Relaxed structures from a DFT study of an adlayer of NH on Co/Si-terminated CoSi(100)

They can include metastable forms and reference structures, such as a clean host or a free molecule. Learned potentials proposed many of the starting structures, and made any amorphous part.

A slab (Co48H24N24Si48), relaxed in rev-vdW-DF2 with the first 48 atoms held:
144
Lattice="12.4992 0 0 -3.1248 9.3744 0 0 0 25" pbc="T T F"
Co 0 2.219 6
Co 6.25 2.219 6
Co 3.125 5.344 6
Co 9.374 5.344 6
Co 0 8.469 6
Co 6.25 8.469 6
Si 0.983 0 6.055
Si 7.232 0 6.055
Si 4.107 3.125 6.055
Si 10.357 3.125 6.055
Si 0.983 6.25 6.055
Si 7.232 6.25 6.055
Si 4.687 0.58 6.874
Si 10.937 0.58 6.874
Co 2.468 1.562 6.929
Co 8.718 1.562 6.929
Si 1.562 3.704 6.874
Si 7.812 3.704 6.874
Co -0.657 4.687 6.929
Co 5.593 4.687 6.929
Si -1.562 6.829 6.874
Si 4.687 6.829 6.874
Co 2.468 7.812 6.929
Co 8.718 7.812 6.929
Co 4.687 2.468 8.21
Co 10.937 2.468 8.21
Co 1.562 5.593 8.21
Co 7.812 5.593 8.21
Co -1.562 8.718 8.21
Co 4.687 8.718 8.21
Si 0.58 1.562 8.264
Si 6.829 1.562 8.264
Si 3.704 4.687 8.264
Si 9.954 4.687 8.264
Si 0.58 7.812 8.264
Si 6.829 7.812 8.264
Co 5.344 0 9.139
Co 11.594 0 9.139
Si 3.125 0.983 9.084
Si 9.374 0.983 9.084
Co 2.219 3.125 9.139
Co 8.469 3.125 9.139
Si 0 4.107 9.084
Si 6.25 4.107 9.084
Co -0.906 6.25 9.139
Co 5.344 6.25 9.139
Si 3.125 7.232 9.084
Si 9.374 7.232 9.084
Co 6.186 2.184 10.437
Si 10.38 3.085 10.435
Co 9.311 5.309 10.437
Si 1.006 6.21 10.435
Co -0.063 8.434 10.437
Si 4.131 9.334 10.435
Co 0.028 2.186 10.478
Si 4.116 3.097 10.511
Co 3.153 5.31 10.478
Si 7.241 6.222 10.511
Co 6.278 8.435 10.478
Si -2.133 9.346 10.511
Si 4.621 0.508 11.276
Co 2.516 1.606 11.307
Co 8.755 1.562 11.276
Si 7.745 3.633 11.276
Co -0.62 4.687 11.276
Co 5.64 4.731 11.307
Si -1.629 6.758 11.276
Co 2.505 7.812 11.276
Co 8.765 7.856 11.307
Si 10.936 0.607 11.359
Si 1.562 3.731 11.359
Si 4.686 6.856 11.359
Si 6.852 1.479 12.504
Si 9.976 4.603 12.504
Si 0.603 7.728 12.504
Si 0.645 1.669 12.623
Co 11.001 2.541 12.604
Si 3.77 4.793 12.623
Co 1.627 5.666 12.604
Si 6.895 7.918 12.623
Co 4.751 8.791 12.604
Co 4.695 1.941 12.96
Co 7.819 5.066 12.96
Co -1.554 8.192 12.959
N 0.616 0.262 13.637
N 3.741 3.386 13.637
N 6.865 6.511 13.636
Co 8.183 2.787 13.846
Co 2.016 2.925 13.75
Co -1.192 5.91 13.845
Co 5.14 6.048 13.752
Co 1.934 9.036 13.846
Co 8.265 9.174 13.751
N 6.244 2.598 13.903
N 9.368 5.722 13.902
N -0.005 8.848 13.902
N 0.017 2.802 13.984
N 3.142 5.928 13.985
N 6.267 9.052 13.984
N 9.989 2.631 14.178
N 0.614 5.756 14.177
N 3.74 8.88 14.178
H 0.866 0.401 14.652
H 6.336 1.979 14.724
H -0.257 2.105 14.733
H 3.99 3.525 14.653
H 9.46 5.106 14.725
H 2.868 5.23 14.734
H 7.115 6.65 14.652
N -1.742 7.446 14.75
H 0.085 8.231 14.724
H 5.992 8.355 14.734
H 7.259 0.231 14.847
Si 2.778 1.051 14.818
N 4.508 1.197 14.752
H 10.383 3.356 14.846
Si 5.902 4.173 14.821
N 7.632 4.322 14.752
H 1.008 6.481 14.847
Si 9.027 7.3 14.817
Si 9.705 1.125 15.012
Si 0.329 4.25 15.011
Si 3.454 7.375 15.013
N 8.136 1.55 15.526
H 4.915 1.792 15.526
N -1.239 4.676 15.526
H 8.039 4.918 15.525
N 1.885 7.799 15.525
H -1.334 8.041 15.523
N 11.243 0.67 15.56
N 1.867 3.795 15.56
N 4.993 6.919 15.56
N 2.061 0.396 16.163
N 5.187 3.52 16.167
N 8.312 6.646 16.164
H 7.97 2.16 16.334
H -1.401 5.289 16.331
H 1.719 8.405 16.336
H 11.472 0.115 16.385
H 2.094 3.239 16.385
H 5.219 6.363 16.386
H 1.595 0.926 16.898
H 4.712 4.049 16.897
H 7.838 7.176 16.894

A slab (Co48H24N24Si48), relaxed in rev-vdW-DF2 with the first 48 atoms held:
144
Lattice="12.4992 0 0 -3.1248 9.3744 0 0 0 25" pbc="T T F"
Co 0 2.219 6
Co 6.25 2.219 6
Co 3.125 5.344 6
Co 9.374 5.344 6
Co 0 8.469 6
Co 6.25 8.469 6
Si 0.983 0 6.055
Si 7.232 0 6.055
Si 4.107 3.125 6.055
Si 10.357 3.125 6.055
Si 0.983 6.25 6.055
Si 7.232 6.25 6.055
Si 4.687 0.58 6.874
Si 10.937 0.58 6.874
Co 2.468 1.562 6.929
Co 8.718 1.562 6.929
Si 1.562 3.704 6.874
Si 7.812 3.704 6.874
Co -0.657 4.687 6.929
Co 5.593 4.687 6.929
Si -1.562 6.829 6.874
Si 4.687 6.829 6.874
Co 2.468 7.812 6.929
Co 8.718 7.812 6.929
Co 4.687 2.468 8.21
Co 10.937 2.468 8.21
Co 1.562 5.593 8.21
Co 7.812 5.593 8.21
Co -1.562 8.718 8.21
Co 4.687 8.718 8.21
Si 0.58 1.562 8.264
Si 6.829 1.562 8.264
Si 3.704 4.687 8.264
Si 9.954 4.687 8.264
Si 0.58 7.812 8.264
Si 6.829 7.812 8.264
Co 5.344 0 9.139
Co 11.594 0 9.139
Si 3.125 0.983 9.084
Si 9.374 0.983 9.084
Co 2.219 3.125 9.139
Co 8.469 3.125 9.139
Si 0 4.107 9.084
Si 6.25 4.107 9.084
Co -0.906 6.25 9.139
Co 5.344 6.25 9.139
Si 3.125 7.232 9.084
Si 9.374 7.232 9.084
Co 6.189 2.184 10.441
Si 10.371 3.12 10.427
Co 9.301 5.323 10.425
Si 1.022 6.2 10.412
Si 4.124 9.333 10.439
Co 0.02 2.19 10.485
Si 4.117 3.086 10.516
Co 3.178 5.315 10.455
Si 7.231 6.24 10.507
Co -0.054 8.419 10.465
Co 6.263 8.443 10.477
Si -2.128 9.364 10.534
Si 4.66 0.462 11.27
Si 10.918 0.632 11.347
Co 8.765 1.587 11.263
Si 1.585 3.711 11.301
Si 7.743 3.667 11.273
Co -0.614 4.717 11.281
Co 5.641 4.732 11.297
Si -1.656 6.79 11.27
Co 2.473 7.775 11.303
Co 8.741 7.882 11.285
Si 4.682 6.855 11.361
Co 2.545 1.589 11.516
Si 6.926 1.515 12.5
Si 9.941 4.662 12.496
Si 0.525 1.828 12.613
Co 10.925 2.602 12.613
Si 3.834 4.734 12.646
Co 1.724 5.526 12.551
Si 0.582 7.503 12.571
Si 6.899 7.962 12.622
Co 4.747 8.797 12.614
Co 4.768 1.993 12.867
Co -1.607 8.338 12.883
Co 7.802 5.12 12.979
N 0.572 0.421 13.605
N 6.853 6.565 13.645
N 3.711 3.369 13.702
Co -1.341 6.097 13.743
Co 5.149 6.056 13.745
Co 8.228 9.286 13.725
Co 1.891 3.124 13.806
N 0.078 8.75 13.783
Co 2.045 8.986 13.752
N 6.265 2.659 13.881
Co 8.187 2.854 13.861
N 3.171 5.941 13.939
N 9.285 5.878 13.912
N 0.539 6.138 13.937
Si 2.984 1.102 13.974
N -0.08 3.002 13.964
N 6.256 9.112 13.983
N 9.974 2.702 14.226
N 3.8 8.872 14.208
H 0.845 0.668 14.591
N 4.591 1.121 14.614
H 6.331 2.028 14.694
H 3.993 3.476 14.722
H 2.809 5.271 14.718
H 9.416 5.271 14.737
H 0.997 6.71 14.74
H 7.088 6.695 14.665
N -1.839 7.643 14.71
H 0.106 8.326 14.717
H 6.016 8.411 14.734
H -0.273 2.349 14.768
Si 5.898 4.199 14.831
N 7.625 4.378 14.792
Si 0.209 4.582 14.782
Si 8.941 7.448 14.838
H 7.278 0.254 14.866
H 10.361 3.447 14.861
Si 9.686 1.184 15.031
Si 3.487 7.349 14.99
N 2.008 1.642 15.27
H 4.869 1.714 15.436
N -1.296 4.933 15.446
N 8.11 1.585 15.539
N 1.734 4.285 15.45
N 1.911 7.811 15.49
H -1.347 8.125 15.475
N 11.217 0.719 15.577
H 8.035 4.971 15.558
N 4.998 6.887 15.591
H 2.613 1.97 16.035
N 5.127 3.503 16.136
H -1.416 5.568 16.241
N 8.284 6.794 16.212
H 7.939 2.201 16.341
H 1.81 3.704 16.287
H 1.829 8.474 16.27
H 11.424 0.139 16.391
H 5.178 6.293 16.401
H 4.746 4.039 16.915
H 7.719 7.301 16.891
